Relaxed structures: Fm-3m TiC(100) on Fm-3m HfN(100)

1 cell of TiC(100) on 1 of HfN(100), with [01-1] along [011]; the film is strained by +4.3% and +4.3% in the plane and −1.8% along its normal. The learned potential PET-MAD placed the film on the substrate, for up to three pairs of terminations. DFT then relaxed up to 6 Å on each side of the interface, with the rest of the substrate held and the rest of the film rigid, and the same atoms of each slab alone.

The interface (6 C, 6 Hf, 6 N and 6 Ti atoms), relaxed in r2SCAN+rVV10:
24
Lattice="3.192 0 0 0 3.192 0 0 0 38.4" pbc="T T F"
N 0.007 0 7.064
Hf 1.601 1.596 7.265
N 1.6 1.595 9.403
Hf 0.002 3.191 9.424
N 0 0 11.676
Hf 1.596 1.596 11.676
Hf 3.192 0 13.944
N 1.595 1.596 13.893
Hf 1.595 1.596 16.134
N 3.191 0 16.227
N 1.595 1.596 18.433
Hf 3.191 0 18.53
C 3.191 0.001 20.698
Ti 1.595 1.596 20.786
C 1.595 1.596 22.817
Ti 3.191 0 22.86
C 3.191 0.001 24.952
Ti 1.595 1.597 24.961
Ti 3.189 0.002 27.079
C 1.596 1.595 27.085
Ti 1.596 1.599 29.194
C 3.189 3.191 29.204
Ti 3.191 0.001 31.24
C 1.596 1.595 31.328

The strained slab of Fm-3m TiC(100) alone (6 C and 6 Ti atoms), relaxed in r2SCAN+rVV10:
12
Lattice="3.192 0 0 0 3.192 0 0 0 24" pbc="T T F"
C 3.19 3.19 6.691
Ti 1.595 1.595 6.776
C 1.595 1.595 8.806
Ti 3.191 3.191 8.82
Ti 1.595 1.595 10.941
C 3.191 3.191 10.929
Ti 3.19 0 13.061
C 1.597 1.593 13.068
Ti 1.596 1.597 15.177
C 3.189 3.189 15.187
Ti 3.191 3.191 17.222
C 1.596 1.593 17.31
